Relaxed structures: P63/mmc Co(0001) on Fm-3m HgF2(111)

7 cells of Co(0001) on 3 of HgF2(111), with [5-4-10] along [1-21]; the film is strained by +4.0% and +4.0% in the plane and −4.4% along its normal. The learned potential PET-MAD placed the film on the substrate, for up to three pairs of terminations. DFT then relaxed up to 6 Å on each side of the interface, with the rest of the substrate held and the rest of the film rigid, and the same atoms of each slab alone.

The interface (Co42F42Hg21), relaxed in r2SCAN+rVV10:
105
Lattice="0 6.7851 0 -5.8761 -3.3925 0 0 0 46.08" pbc="T T F"
F -1.961 -1.123 6.924
F -3.92 2.269 6.924
F -0.002 2.269 6.924
Hg -3.92 0.006 7.682
Hg -0.002 0.006 7.682
Hg -1.961 3.399 7.682
F -3.92 -2.257 8.483
F -1.961 1.136 8.483
F -0.003 4.528 8.483
F -3.921 0 10.122
F -0.003 0 10.122
F -1.962 3.393 10.122
Hg -1.959 1.13 10.892
Hg -3.918 4.522 10.892
Hg 0 4.522 10.892
F -1.959 -1.131 11.695
F -3.917 2.262 11.695
F 0 2.262 11.695
F -3.917 -2.262 13.295
F -1.959 1.131 13.295
F 0 4.523 13.295
Hg -1.959 -1.131 14.094
Hg -3.917 2.262 14.094
Hg 0 2.262 14.094
F -3.917 0 14.894
F 0 0 14.894
F -1.959 3.393 14.894
F -1.959 -1.131 16.493
F -3.917 2.262 16.493
F 0 2.262 16.493
Hg -3.917 0 17.293
Hg 0 0 17.293
Hg -1.959 3.393 17.293
F -3.917 -2.262 18.092
F -1.959 1.131 18.092
F 0 4.523 18.092
F -3.917 0 19.692
F 0 0 19.692
F -1.959 3.393 19.692
Hg -3.917 -2.262 20.491
Hg -1.959 1.131 20.491
Hg 0 4.523 20.491
F -1.959 -1.131 21.291
F -3.917 2.262 21.291
F 0 2.262 21.291
F -1.867 1.11 22.905
F -3.984 4.451 22.898
F -0.035 4.608 22.909
Hg -5.8 -1.169 23.666
Hg -1.962 -1.038 23.661
Hg -3.994 2.218 23.665
F -1.977 3.401 24.116
F -3.916 0.016 24.415
F -5.862 -3.384 24.803
F -2.162 -1.133 26.087
F -5.84 -0.932 26.067
F -3.812 2.107 26.113
Hg -2.007 3.414 26.324
Hg -5.85 -3.344 27.112
Hg -3.929 -0.019 27.273
F -0.77 4.335 28.137
F -1.807 1.928 28.222
F -3.281 3.94 28.402
Co -0.338 1.332 29.527
Co -3.664 -1.278 29.644
Co -5.23 0.442 29.582
Co -2.861 0.929 29.636
Co -4.584 2.992 29.614
Co -0.988 5.818 29.551
Co -1.729 3.399 29.684
Co -4.749 -2.436 31.542
Co -1.407 0.442 31.516
Co -5.587 1.89 31.513
Co -3.092 2.397 31.554
Co -0.515 2.848 31.571
Co -2.256 4.834 31.55
Co -3.912 -0.011 31.653
Co -3.642 -1.495 33.527
Co -5.338 0.471 33.535
Co -2.785 0.951 33.527
Co -0.29 1.427 33.524
Co -4.484 2.875 33.515
Co -1.96 3.375 33.5
Co -1.119 5.803 33.512
Co -4.756 -2.448 35.468
Co -3.917 -0.024 35.468
Co -1.398 0.46 35.468
Co -5.596 1.914 35.468
Co -3.077 2.399 35.468
Co -0.559 2.884 35.468
Co -2.238 4.822 35.468
Co -3.637 -1.478 37.382
Co -5.316 0.46 37.382
Co -2.797 0.945 37.382
Co -0.279 1.43 37.382
Co -4.476 2.884 37.382
Co -1.958 3.368 37.382
Co -1.118 5.792 37.382
Co -4.756 -2.448 39.295
Co -3.917 -0.024 39.295
Co -1.398 0.46 39.295
Co -5.596 1.914 39.295
Co -3.077 2.399 39.295
Co -0.559 2.884 39.295
Co -2.238 4.822 39.295

The strained slab of P63/mmc Co(0001) alone (Co42), relaxed in r2SCAN+rVV10:
42
Lattice="0 6.7851 0 -5.8761 -3.3925 0 0 0 23.04" pbc="T T F"
Co -3.639 -1.46 6.685
Co -5.318 0.479 6.685
Co -2.799 0.963 6.685
Co -0.281 1.448 6.685
Co -4.478 2.902 6.685
Co -1.96 3.387 6.685
Co -1.121 5.81 6.685
Co -4.755 -2.431 8.554
Co -3.915 -0.008 8.554
Co -1.397 0.477 8.554
Co -5.594 1.931 8.554
Co -3.076 2.415 8.554
Co -0.557 2.9 8.554
Co -2.236 4.838 8.554
Co -3.639 -1.463 10.557
Co -5.318 0.476 10.557
Co -2.8 0.96 10.557
Co -0.281 1.445 10.557
Co -4.478 2.899 10.557
Co -1.96 3.384 10.557
Co -1.121 5.807 10.557
Co -4.756 -2.432 12.477
Co -3.916 -0.008 12.477
Co -1.398 0.476 12.477
Co -5.595 1.93 12.477
Co -3.077 2.415 12.477
Co -0.558 2.899 12.477
Co -2.237 4.838 12.477
Co -3.636 -1.462 14.39
Co -5.315 0.476 14.39
Co -2.797 0.961 14.39
Co -0.279 1.445 14.39
Co -4.476 2.899 14.39
Co -1.957 3.384 14.39
Co -1.118 5.807 14.39
Co -4.756 -2.432 16.304
Co -3.916 -0.008 16.304
Co -1.398 0.476 16.304
Co -5.595 1.93 16.304
Co -3.077 2.415 16.304
Co -0.558 2.899 16.304
Co -2.237 4.838 16.304
